Relaxed structures from a DFT study of the etch step *NbCl4 + *Cl → NbCl5(g) (the Nb is an adatom, and takes Cl from the terrace) on Nb(110) with 3.3 Cl per nm² on its terrace

They can include metastable forms and reference structures, such as a clean host or a free molecule. Learned potentials proposed many of the starting structures, and made any amorphous part.

A slab (Cl8Nb65), relaxed in r2SCAN+rVV10 with the first 32 atoms held:
73
Lattice="11.4108 0 0 -3.8036 10.7582 0 0 0 22.5" pbc="T T F"
Nb 0.951 1.345 6
Nb 3.804 1.345 6
Nb 6.656 1.345 6
Nb 9.509 1.345 6
Nb 0 4.034 6
Nb 2.853 4.034 6
Nb 5.705 4.034 6
Nb 8.558 4.034 6
Nb -0.951 6.724 6
Nb 1.902 6.724 6
Nb 4.755 6.724 6
Nb 7.607 6.724 6
Nb -1.902 9.413 6
Nb 0.951 9.413 6
Nb 3.804 9.413 6
Nb 6.656 9.413 6
Nb 0 0 8.329
Nb 2.853 0 8.329
Nb 5.705 0 8.329
Nb 8.558 0 8.329
Nb -0.951 2.69 8.329
Nb 1.902 2.69 8.329
Nb 4.755 2.69 8.329
Nb 7.607 2.69 8.329
Nb -1.902 5.379 8.329
Nb 0.951 5.379 8.329
Nb 3.804 5.379 8.329
Nb 6.656 5.379 8.329
Nb -2.853 8.069 8.329
Nb 0 8.069 8.329
Nb 2.853 8.069 8.329
Nb 5.705 8.069 8.329
Nb 0.971 1.341 10.648
Nb 6.64 1.335 10.642
Nb -0.949 6.742 10.618
Nb 1.848 6.726 10.597
Nb 4.719 6.736 10.585
Nb -1.908 9.398 10.598
Nb 6.651 9.433 10.636
Nb 3.785 9.458 10.594
Nb 3.822 1.345 10.673
Nb 9.524 1.354 10.668
Nb -0.009 4.015 10.668
Nb 2.836 4.028 10.675
Nb 5.743 4.042 10.659
Nb 8.57 4.024 10.701
Nb 7.623 6.699 10.689
Nb 0.94 9.432 10.684
Nb 3.727 5.439 12.819
Nb 5.639 8.123 12.788
Nb 7.591 2.592 12.893
Nb -1.804 5.437 12.877
Nb 2.749 8.157 12.942
Nb -3.719 10.748 12.916
Nb -0.989 10.679 12.931
Nb 5.668 0.107 13.03
Nb 1.915 2.611 12.981
Nb 4.835 2.756 13.007
Nb -2.838 8.085 12.965
Nb -0.129 8.096 12.96
Nb -0.875 2.653 13.126
Nb 6.679 5.345 13.097
Nb 0.919 5.368 13.079
Nb 4.734 10.751 13.078
Cl 8.53 4.072 14.746
Cl 3.81 1.278 14.811
Nb 4.28 7.153 14.822
Cl 10.107 0.807 14.917
Cl 1.457 7.075 14.946
Cl 6.944 7.305 14.924
Cl 0.701 3.661 14.965
Cl 4.95 4.637 15.009
Cl 3.329 9.714 15.013

A slab (Cl8Nb65), relaxed in r2SCAN+rVV10 with the first 32 atoms held:
73
Lattice="11.4108 0 0 -3.8036 10.7582 0 0 0 22.5" pbc="T T F"
Nb 0.951 1.345 6
Nb 3.804 1.345 6
Nb 6.656 1.345 6
Nb 9.509 1.345 6
Nb 0 4.034 6
Nb 2.853 4.034 6
Nb 5.705 4.034 6
Nb 8.558 4.034 6
Nb -0.951 6.724 6
Nb 1.902 6.724 6
Nb 4.755 6.724 6
Nb 7.607 6.724 6
Nb -1.902 9.413 6
Nb 0.951 9.413 6
Nb 3.804 9.413 6
Nb 6.656 9.413 6
Nb 0 0 8.329
Nb 2.853 0 8.329
Nb 5.705 0 8.329
Nb 8.558 0 8.329
Nb -0.951 2.69 8.329
Nb 1.902 2.69 8.329
Nb 4.755 2.69 8.329
Nb 7.607 2.69 8.329
Nb -1.902 5.379 8.329
Nb 0.951 5.379 8.329
Nb 3.804 5.379 8.329
Nb 6.656 5.379 8.329
Nb -2.853 8.069 8.329
Nb 0 8.069 8.329
Nb 2.853 8.069 8.329
Nb 5.705 8.069 8.329
Nb 9.527 1.345 10.647
Nb 3.824 1.353 10.647
Nb 0.005 4.017 10.647
Nb 5.733 4.047 10.644
Nb 1.852 6.729 10.605
Nb 4.718 6.749 10.585
Nb 7.605 6.693 10.644
Nb -1.903 9.391 10.648
Nb 3.782 9.459 10.605
Nb 0.97 1.331 10.67
Nb 6.649 1.35 10.662
Nb 2.834 4.029 10.655
Nb 8.567 4.028 10.661
Nb -0.958 6.729 10.661
Nb 0.931 9.427 10.703
Nb 6.656 9.432 10.654
Nb 7.637 2.654 12.831
Nb -1.859 5.362 12.83
Nb 3.72 5.424 12.815
Nb 5.634 8.132 12.814
Nb 0.043 0.002 12.962
Nb 2.848 0 12.993
Nb 5.667 0.098 13.032
Nb 1.915 2.647 12.965
Nb 4.819 2.743 13.001
Nb 8.529 7.991 13.003
Nb -0.104 8.069 13.032
Nb 2.738 8.15 12.96
Nb -0.895 2.65 13.076
Nb 0.952 5.394 13.073
Nb 6.679 5.363 13.051
Nb 4.739 10.751 13.072
Nb 4.259 7.075 14.838
Cl 10.03 0.91 14.926
Cl 4.016 1.247 14.876
Cl 0.583 3.686 14.927
Cl -1.723 9.232 14.88
Cl 5.003 4.573 14.968
Cl 1.492 7.051 15.001
Cl 6.866 7.209 14.968
Cl 3.354 9.692 15.001

A slab (Cl8Nb65), relaxed in r2SCAN+rVV10 with the first 32 atoms held:
73
Lattice="11.4108 0 0 -3.8036 10.7582 0 0 0 22.5" pbc="T T F"
Nb 0.951 1.345 6
Nb 3.804 1.345 6
Nb 6.656 1.345 6
Nb 9.509 1.345 6
Nb 0 4.034 6
Nb 2.853 4.034 6
Nb 5.705 4.034 6
Nb 8.558 4.034 6
Nb -0.951 6.724 6
Nb 1.902 6.724 6
Nb 4.755 6.724 6
Nb 7.607 6.724 6
Nb -1.902 9.413 6
Nb 0.951 9.413 6
Nb 3.804 9.413 6
Nb 6.656 9.413 6
Nb 0 0 8.329
Nb 2.853 0 8.329
Nb 5.705 0 8.329
Nb 8.558 0 8.329
Nb -0.951 2.69 8.329
Nb 1.902 2.69 8.329
Nb 4.755 2.69 8.329
Nb 7.607 2.69 8.329
Nb -1.902 5.379 8.329
Nb 0.951 5.379 8.329
Nb 3.804 5.379 8.329
Nb 6.656 5.379 8.329
Nb -2.853 8.069 8.329
Nb 0 8.069 8.329
Nb 2.853 8.069 8.329
Nb 5.705 8.069 8.329
Nb 0.971 1.341 10.648
Nb 6.639 1.336 10.642
Nb -0.949 6.742 10.618
Nb 1.848 6.726 10.597
Nb 4.719 6.736 10.585
Nb -1.908 9.397 10.598
Nb 6.651 9.432 10.636
Nb 3.785 9.458 10.594
Nb 3.821 1.345 10.673
Nb 9.524 1.354 10.667
Nb -0.009 4.015 10.667
Nb 2.836 4.027 10.675
Nb 5.743 4.042 10.659
Nb 8.571 4.024 10.702
Nb 7.623 6.698 10.688
Nb 0.939 9.432 10.684
Nb 3.726 5.439 12.819
Nb 5.639 8.122 12.788
Nb 7.593 2.591 12.894
Nb -1.804 5.436 12.877
Nb 2.75 8.157 12.939
Nb -3.72 10.747 12.915
Nb -0.989 10.678 12.932
Nb 5.667 0.107 13.03
Nb 1.915 2.61 12.982
Nb 4.836 2.754 13.006
Nb -2.836 8.084 12.964
Nb -0.128 8.095 12.963
Nb -0.874 2.651 13.126
Nb 6.681 5.343 13.096
Nb 0.92 5.367 13.078
Nb 4.734 10.752 13.077
Cl 8.531 4.071 14.747
Cl 3.792 1.29 14.81
Nb 4.279 7.152 14.82
Cl 10.107 0.806 14.917
Cl 1.46 7.074 14.947
Cl 6.943 7.304 14.924
Cl 0.7 3.662 14.965
Cl 4.95 4.636 15.007
Cl 3.328 9.715 15.011

A slab (Cl3Nb64), relaxed in r2SCAN+rVV10 with the first 32 atoms held:
67
Lattice="11.4108 0 0 -3.8036 10.7582 0 0 0 22.5" pbc="T T F"
Nb 0.951 1.345 6
Nb 3.804 1.345 6
Nb 6.656 1.345 6
Nb 9.509 1.345 6
Nb 0 4.034 6
Nb 2.853 4.034 6
Nb 5.705 4.034 6
Nb 8.558 4.034 6
Nb -0.951 6.724 6
Nb 1.902 6.724 6
Nb 4.755 6.724 6
Nb 7.607 6.724 6
Nb -1.902 9.413 6
Nb 0.951 9.413 6
Nb 3.804 9.413 6
Nb 6.656 9.413 6
Nb 0 0 8.329
Nb 2.853 0 8.329
Nb 5.705 0 8.329
Nb 8.558 0 8.329
Nb -0.951 2.69 8.329
Nb 1.902 2.69 8.329
Nb 4.755 2.69 8.329
Nb 7.607 2.69 8.329
Nb -1.902 5.379 8.329
Nb 0.951 5.379 8.329
Nb 3.804 5.379 8.329
Nb 6.656 5.379 8.329
Nb -2.853 8.069 8.329
Nb 0 8.069 8.329
Nb 2.853 8.069 8.329
Nb 5.705 8.069 8.329
Nb -0.014 4.049 10.65
Nb 5.702 4.059 10.638
Nb -0.941 6.729 10.608
Nb 1.896 6.73 10.644
Nb 4.745 6.734 10.633
Nb -1.893 9.383 10.617
Nb 3.803 9.404 10.623
Nb 0.961 1.339 10.694
Nb 3.809 1.347 10.696
Nb 6.652 1.332 10.658
Nb 9.513 1.354 10.725
Nb 2.834 4.037 10.667
Nb 8.552 4.024 10.712
Nb 7.603 6.714 10.674
Nb 0.959 9.419 10.653
Nb 6.669 9.414 10.665
Nb 1.862 2.712 12.92
Nb 4.796 2.765 12.927
Nb -1.861 5.429 12.943
Nb 0.903 5.392 12.897
Nb 3.764 5.424 12.863
Nb 6.566 5.398 12.941
Nb 0.017 8.045 12.878
Nb -2.813 8.055 12.867
Nb 2.861 8.099 12.893
Nb 5.689 8.067 12.855
Nb -3.715 10.697 12.917
Nb -0.961 10.664 12.943
Nb 1.97 10.721 12.908
Nb -0.869 2.74 12.988
Nb 7.504 2.659 12.962
Nb 4.713 10.716 12.953
Cl 9.962 1.016 14.79
Cl 3.513 1.544 14.754
Cl 8.187 4.312 14.787

A slab (Cl8Nb65), relaxed in r2SCAN+rVV10 with the first 32 atoms held:
73
Lattice="11.4108 0 0 -3.8036 10.7582 0 0 0 22.5" pbc="T T F"
Nb 0.951 1.345 6
Nb 3.804 1.345 6
Nb 6.656 1.345 6
Nb 9.509 1.345 6
Nb 0 4.034 6
Nb 2.853 4.034 6
Nb 5.705 4.034 6
Nb 8.558 4.034 6
Nb -0.951 6.724 6
Nb 1.902 6.724 6
Nb 4.755 6.724 6
Nb 7.607 6.724 6
Nb -1.902 9.413 6
Nb 0.951 9.413 6
Nb 3.804 9.413 6
Nb 6.656 9.413 6
Nb 0 0 8.329
Nb 2.853 0 8.329
Nb 5.705 0 8.329
Nb 8.558 0 8.329
Nb -0.951 2.69 8.329
Nb 1.902 2.69 8.329
Nb 4.755 2.69 8.329
Nb 7.607 2.69 8.329
Nb -1.902 5.379 8.329
Nb 0.951 5.379 8.329
Nb 3.804 5.379 8.329
Nb 6.656 5.379 8.329
Nb -2.853 8.069 8.329
Nb 0 8.069 8.329
Nb 2.853 8.069 8.329
Nb 5.705 8.069 8.329
Nb 0.943 1.342 10.623
Nb 9.523 1.361 10.592
Nb 2.862 4.042 10.622
Nb 1.88 6.74 10.603
Nb -1.921 9.434 10.648
Nb 3.831 1.333 10.652
Nb 6.67 1.338 10.652
Nb -0.027 4.046 10.663
Nb 5.719 4.004 10.656
Nb 8.55 4.042 10.66
Nb -0.976 6.744 10.686
Nb 4.764 6.712 10.709
Nb 7.6 6.706 10.672
Nb 0.942 9.412 10.656
Nb 3.822 9.413 10.655
Nb 6.659 9.403 10.653
Nb 1.855 2.642 12.771
Nb 7.69 2.637 12.824
Nb -0.06 8.134 12.825
Nb 8.646 0.049 12.935
Nb 3.773 5.374 12.935
Nb 5.713 8.1 12.901
Nb 11.361 0.048 12.956
Nb 10.425 2.672 13.007
Nb 0.888 5.439 12.974
Nb 9.449 5.397 13.037
Nb 2.812 8.026 12.959
Nb 2.004 10.709 12.992
Nb 4.747 2.628 13.071
Nb 6.604 5.317 13.056
Nb 8.505 8.08 13.061
Nb -0.914 10.748 13.076
Cl 3.756 9.511 14.797
Cl 4.468 0.792 14.926
Cl -0.459 4.303 14.939
Cl 2.291 6.386 14.948
Cl 7.928 6.428 14.923
Cl -2.444 9.812 14.893
Nb 2.405 3.883 14.975
Cl 4.946 4.258 15.045
Cl 2.041 2.354 16.73

A slab (Cl8Nb65), relaxed in r2SCAN+rVV10 with the first 32 atoms held:
73
Lattice="11.4108 0 0 -3.8036 10.7582 0 0 0 22.5" pbc="T T F"
Nb 0.951 1.345 6
Nb 3.804 1.345 6
Nb 6.656 1.345 6
Nb 9.509 1.345 6
Nb 0 4.034 6
Nb 2.853 4.034 6
Nb 5.705 4.034 6
Nb 8.558 4.034 6
Nb -0.951 6.724 6
Nb 1.902 6.724 6
Nb 4.755 6.724 6
Nb 7.607 6.724 6
Nb -1.902 9.413 6
Nb 0.951 9.413 6
Nb 3.804 9.413 6
Nb 6.656 9.413 6
Nb 0 0 8.329
Nb 2.853 0 8.329
Nb 5.705 0 8.329
Nb 8.558 0 8.329
Nb -0.951 2.69 8.329
Nb 1.902 2.69 8.329
Nb 4.755 2.69 8.329
Nb 7.607 2.69 8.329
Nb -1.902 5.379 8.329
Nb 0.951 5.379 8.329
Nb 3.804 5.379 8.329
Nb 6.656 5.379 8.329
Nb -2.853 8.069 8.329
Nb 0 8.069 8.329
Nb 2.853 8.069 8.329
Nb 5.705 8.069 8.329
Nb 3.816 1.339 10.62
Nb 9.508 1.338 10.645
Nb -0.022 4.041 10.639
Nb 8.57 4.017 10.646
Nb 1.884 6.742 10.628
Nb 7.613 6.711 10.584
Nb 3.787 9.428 10.646
Nb 6.658 9.42 10.641
Nb 0.961 1.349 10.703
Nb 6.655 1.345 10.678
Nb 2.843 4.029 10.656
Nb 5.74 4.035 10.657
Nb -0.94 6.723 10.662
Nb 4.74 6.724 10.661
Nb -1.902 9.391 10.655
Nb 0.939 9.416 10.669
Nb 5.77 8.08 12.786
Nb 1.858 2.634 12.935
Nb 7.641 2.665 12.88
Nb 6.741 5.416 12.931
Nb 9.44 5.406 12.911
Nb 3.843 5.453 12.932
Nb 8.532 7.979 12.947
Nb -0.018 8.094 12.931
Nb 4.751 2.664 12.98
Nb 10.403 2.656 13.018
Nb 0.929 5.415 12.994
Nb 2.801 8.127 13.003
Nb -0.918 10.725 12.968
Nb 7.595 10.678 13.02
Nb 1.885 10.753 12.998
Nb 8.552 0.021 13.06
Cl -2.195 9.503 14.82
Cl 10.015 0.957 14.917
Cl 3.496 1.535 14.944
Cl 0.291 3.826 14.927
Cl 5.444 4.36 14.877
Cl 2.31 6.509 14.947
Cl 3.331 9.761 14.909
Nb 2.872 4.028 14.975
Cl 2.889 4.009 17.37

A slab (Cl8Nb65), relaxed in r2SCAN+rVV10 with the first 32 atoms held:
73
Lattice="11.4108 0 0 -3.8036 10.7582 0 0 0 22.5" pbc="T T F"
Nb 0.951 1.345 6
Nb 3.804 1.345 6
Nb 6.656 1.345 6
Nb 9.509 1.345 6
Nb 0 4.034 6
Nb 2.853 4.034 6
Nb 5.705 4.034 6
Nb 8.558 4.034 6
Nb -0.951 6.724 6
Nb 1.902 6.724 6
Nb 4.755 6.724 6
Nb 7.607 6.724 6
Nb -1.902 9.413 6
Nb 0.951 9.413 6
Nb 3.804 9.413 6
Nb 6.656 9.413 6
Nb 0 0 8.329
Nb 2.853 0 8.329
Nb 5.705 0 8.329
Nb 8.558 0 8.329
Nb -0.951 2.69 8.329
Nb 1.902 2.69 8.329
Nb 4.755 2.69 8.329
Nb 7.607 2.69 8.329
Nb -1.902 5.379 8.329
Nb 0.951 5.379 8.329
Nb 3.804 5.379 8.329
Nb 6.656 5.379 8.329
Nb -2.853 8.069 8.329
Nb 0 8.069 8.329
Nb 2.853 8.069 8.329
Nb 5.705 8.069 8.329
Nb 9.527 1.341 10.636
Nb 0.953 1.356 10.637
Nb 5.724 4.011 10.633
Nb -0.021 4.05 10.645
Nb 1.875 6.732 10.627
Nb -1.885 9.408 10.585
Nb 3.786 9.433 10.635
Nb 3.798 1.341 10.666
Nb 6.663 1.34 10.662
Nb 8.558 4.03 10.68
Nb 2.844 4.053 10.693
Nb -0.955 6.721 10.656
Nb 4.75 6.725 10.656
Nb 7.624 6.718 10.653
Nb 0.955 9.418 10.664
Nb 6.655 9.394 10.668
Nb 5.681 0.027 12.934
Nb 1.847 2.681 12.9
Nb 7.654 2.661 12.876
Nb 3.758 5.331 12.941
Nb -2.779 8.113 12.919
Nb -0.073 8.098 12.895
Nb 5.734 8.131 12.915
Nb -3.706 10.73 12.901
Nb 8.552 0.067 12.989
Nb 4.805 2.648 12.983
Nb 6.659 5.345 12.989
Nb -1.907 5.397 13.011
Nb 0.895 5.38 13.013
Nb 2.814 8.092 12.99
Nb -0.976 10.691 12.951
Nb -0.925 2.706 13.05
Cl 10.123 0.954 14.846
Cl 3.294 1.588 14.805
Cl 5.331 4.278 14.95
Cl -0.533 4.384 14.936
Cl 2.236 6.444 14.94
Cl 7.385 7.021 14.874
Cl 4.09 9.248 14.924
Nb 4.777 6.762 14.976
Cl 4.841 6.817 17.369
